Relaxed structures: P-3m1 Tm2O2S(0001) on P63mc ZnO(0001)A

3 cells of Tm2O2S(0001) on 4 of ZnO(0001)A, with [01-10] along [11-20]; the film is strained by +0.7% and +0.7% in the plane and −0.5% along its normal. The learned potential PET-MAD placed the film on the substrate, for up to three pairs of terminations. DFT then relaxed up to 6 Å on each side of the interface, with the rest of the substrate held and the rest of the film rigid, and the same atoms of each slab alone.

The interface (54 O, 9 S, 18 Tm and 36 Zn atoms), relaxed in r2SCAN+rVV10:
117
Lattice="6.4641 0 0 -3.232 5.5981 0 0 0 56" pbc="T T F"
O 1.612 0.902 7.157
O -0.032 3.749 7.162
O 3.259 3.75 7.16
Zn 0.236 2.005 7.739
Zn 2.99 2.005 7.735
Zn 1.613 4.393 7.729
Zn -1.618 4.667 7.666
O -0.012 1.861 9.678
O 3.242 1.861 9.674
O -1.617 4.666 9.715
O 1.615 4.678 9.671
Zn 1.615 0.912 10.314
Zn 4.846 0.931 10.317
Zn -0.019 3.743 10.313
Zn 3.249 3.742 10.312
O 1.616 0.933 12.284
O 4.848 0.933 12.284
O 0 3.732 12.284
O 3.232 3.732 12.284
Zn 0 1.866 12.909
Zn 3.232 1.866 12.909
Zn -1.616 4.665 12.909
Zn 1.616 4.665 12.909
O 0 1.866 14.885
O 3.232 1.866 14.885
O -1.616 4.665 14.885
O 1.616 4.665 14.885
Zn 1.616 0.933 15.51
Zn 4.848 0.933 15.51
Zn 0 3.732 15.51
Zn 3.232 3.732 15.51
O 1.616 0.933 17.486
O 4.848 0.933 17.486
O 0 3.732 17.486
O 3.232 3.732 17.486
Zn 0 1.866 18.111
Zn 3.232 1.866 18.111
Zn -1.616 4.665 18.111
Zn 1.616 4.665 18.111
O 0 1.866 20.087
O 3.232 1.866 20.087
O -1.616 4.665 20.087
O 1.616 4.665 20.087
Zn 1.616 0.933 20.712
Zn 4.848 0.933 20.712
Zn 0 3.732 20.712
Zn 3.232 3.732 20.712
O 1.616 0.933 22.688
O 4.848 0.933 22.688
O 0 3.732 22.688
O 3.232 3.732 22.688
Zn 0 1.866 23.313
Zn 3.232 1.866 23.313
Zn -1.616 4.665 23.313
Zn 1.616 4.665 23.313
O 0 1.865 25.291
O 3.284 1.871 25.277
O 1.595 4.616 25.277
O -1.647 4.706 25.277
Zn 4.866 0.878 25.911
Zn 1.653 0.975 25.911
Zn -0.056 3.742 25.911
Zn 3.232 3.731 25.937
O 4.921 0.751 27.875
O 1.735 1.084 27.875
O 3.232 3.73 27.903
O -0.192 3.756 27.875
Zn 0 1.864 28.423
Zn 3.454 1.872 28.548
Zn 1.513 4.466 28.548
Zn -1.734 4.851 28.549
O 0.001 1.863 30.337
O 3.908 1.881 30.482
O 1.295 4.067 30.482
O -1.97 5.238 30.482
Tm 5.489 0.159 31.28
Tm 1.964 1.87 31.28
Tm -0.987 3.56 31.28
S 3.233 3.729 33.096
S 0.001 5.595 33.086
S 0.001 1.863 33.245
Tm 4.297 1.864 34.975
Tm 1.085 3.741 34.975
Tm -2.147 5.584 34.975
O 2.158 1.863 35.532
O -1.076 3.731 35.532
O 2.155 5.594 35.532
O 4.31 1.863 37.198
O 1.078 3.729 37.198
O -2.154 5.595 37.198
Tm 2.156 1.863 37.755
Tm -1.076 3.729 37.755
Tm 2.156 5.595 37.755
S 0.001 1.862 39.582
S 3.234 3.728 39.582
S 0.001 5.594 39.582
Tm 4.311 1.862 41.41
Tm 1.079 3.728 41.41
Tm -2.153 5.594 41.41
O 2.157 1.863 41.967
O -1.076 3.729 41.967
O 2.157 5.595 41.967
O 4.31 1.863 43.639
O 1.078 3.729 43.639
O -2.154 5.595 43.639
Tm 2.154 1.862 44.249
Tm -1.078 3.728 44.249
Tm 2.154 5.594 44.249
S 0 1.862 46.133
S 3.232 3.728 46.133
S 0 5.594 46.133
Tm 4.309 1.861 48.025
Tm 1.077 3.727 48.025
Tm -2.155 5.593 48.025
O 2.156 1.861 48.636
O -1.076 3.727 48.636
O 2.156 5.593 48.636

The strained slab of P-3m1 Tm2O2S(0001) alone (18 O, 9 S and 18 Tm atoms), relaxed in r2SCAN+rVV10:
45
Lattice="6.4641 0 0 -3.232 5.5981 0 0 0 32" pbc="T T F"
O 4.311 1.862 7.166
O 1.079 3.728 7.166
O -2.153 5.594 7.166
Tm 2.156 1.862 7.744
Tm -1.076 3.728 7.744
Tm 2.156 5.594 7.744
S 0.001 1.861 9.576
S 3.233 3.727 9.576
S 0.001 5.593 9.576
Tm 4.311 1.861 11.41
Tm 1.079 3.727 11.41
Tm -2.153 5.593 11.41
O 2.156 1.861 11.967
O -1.076 3.727 11.967
O 2.156 5.593 11.967
O 4.311 1.862 13.639
O 1.079 3.728 13.639
O -2.153 5.594 13.639
Tm 2.157 1.861 14.195
Tm -1.076 3.727 14.195
Tm 2.157 5.593 14.195
S 0.002 1.86 16.023
S 3.234 3.727 16.023
S 0.002 5.593 16.023
Tm 4.311 1.86 17.851
Tm 1.079 3.727 17.851
Tm -2.153 5.593 17.851
O 2.157 1.861 18.407
O -1.075 3.727 18.407
O 2.157 5.593 18.407
O 4.311 1.862 20.079
O 1.079 3.728 20.079
O -2.153 5.594 20.079
Tm 2.154 1.86 20.689
Tm -1.078 3.727 20.689
Tm 2.154 5.593 20.689
S 0 1.86 22.573
S 3.232 3.726 22.573
S 0 5.592 22.573
Tm 4.31 1.859 24.465
Tm 1.078 3.725 24.465
Tm -2.154 5.591 24.465
O 2.156 1.86 25.076
O -1.076 3.726 25.076
O 2.156 5.592 25.076

The interface (54 O, 9 S, 18 Tm and 36 Zn atoms), relaxed in r2SCAN+rVV10:
117
Lattice="6.4641 0 0 -3.232 5.5981 0 0 0 56" pbc="T T F"
Zn -1.613 2.806 6.836
O 1.618 0.936 7.75
O 4.848 1.049 7.667
O -0.096 3.686 7.67
O 3.323 3.684 7.671
Zn 1.617 4.67 8.072
Zn 0.112 1.802 8.442
Zn 3.119 1.806 8.443
Zn -1.619 4.796 8.448
O 1.618 4.664 10.145
O -0.006 1.868 10.387
O 3.228 1.868 10.391
O -1.617 4.663 10.39
Zn 4.846 0.889 10.937
Zn 0.039 3.752 10.939
Zn 3.193 3.752 10.94
Zn 1.614 0.933 10.981
O 1.616 0.933 12.924
O 4.848 0.933 12.924
O 0 3.732 12.924
O 3.232 3.732 12.924
Zn 0 1.866 13.549
Zn 3.232 1.866 13.549
Zn -1.616 4.665 13.549
Zn 1.616 4.665 13.549
O 0 1.866 15.524
O 3.232 1.866 15.524
O -1.616 4.665 15.524
O 1.616 4.665 15.524
Zn 1.616 0.933 16.15
Zn 4.848 0.933 16.15
Zn 0 3.732 16.15
Zn 3.232 3.732 16.15
O 1.616 0.933 18.125
O 4.848 0.933 18.125
O 0 3.732 18.125
O 3.232 3.732 18.125
Zn 0 1.866 18.751
Zn 3.232 1.866 18.751
Zn -1.616 4.665 18.751
Zn 1.616 4.665 18.751
O 0 1.866 20.726
O 3.232 1.866 20.726
O -1.616 4.665 20.726
O 1.616 4.665 20.726
Zn 1.616 0.933 21.352
Zn 4.848 0.933 21.352
Zn 0 3.732 21.352
Zn 3.232 3.732 21.352
O 1.616 0.933 23.327
O 4.848 0.933 23.327
O 0 3.732 23.327
O 3.232 3.732 23.327
Zn 0 1.866 23.953
Zn 3.232 1.866 23.953
Zn -1.616 4.665 23.953
Zn 1.616 4.665 23.953
O 3.273 1.83 25.933
O 0.008 1.921 25.934
O -1.669 4.645 25.933
O 1.615 4.665 25.899
Zn 1.615 0.932 26.494
Zn 4.906 0.9 26.575
Zn 3.173 3.696 26.576
Zn -0.003 3.8 26.576
O 5.042 0.829 28.543
O 1.613 0.931 28.46
O 3.042 3.613 28.543
O -0.01 3.953 28.544
Zn 3.315 1.733 29.034
Zn 0.069 2.006 29.034
Zn -1.776 4.655 29.035
Tm 1.613 4.666 29.961
O 3.655 1.067 30.852
O 0.469 2.628 30.854
O -2.521 4.691 30.853
Tm 1.612 0.93 31.813
Tm 4.844 2.796 31.839
S -0.539 0.945 33.458
S 2.701 2.785 33.459
S -0.558 4.657 33.459
Tm 3.768 0.929 35.289
Tm 0.536 2.799 35.289
Tm 3.765 4.662 35.289
O 1.612 4.662 35.846
O 1.612 0.93 35.852
O 4.844 2.796 35.854
O 3.767 0.93 37.517
O 0.535 2.796 37.517
O 3.767 4.662 37.517
Tm 1.612 0.93 38.073
Tm 4.844 2.796 38.073
Tm 1.612 4.662 38.073
S 5.922 0.929 39.901
S 2.69 2.795 39.901
S -0.542 4.661 39.901
Tm 3.767 0.929 41.729
Tm 0.535 2.795 41.729
Tm 3.767 4.661 41.729
O 1.613 0.93 42.285
O 4.845 2.796 42.285
O 1.613 4.662 42.285
O 3.767 0.93 43.958
O 0.535 2.796 43.958
O 3.767 4.662 43.958
Tm 1.61 0.929 44.568
Tm 4.842 2.795 44.568
Tm 1.61 4.661 44.568
S 5.92 0.929 46.452
S 2.688 2.795 46.452
S -0.544 4.661 46.452
Tm 3.765 0.928 48.343
Tm 0.533 2.794 48.343
Tm 3.765 4.66 48.343
O 1.612 0.928 48.955
O 4.844 2.794 48.955
O 1.612 4.66 48.955
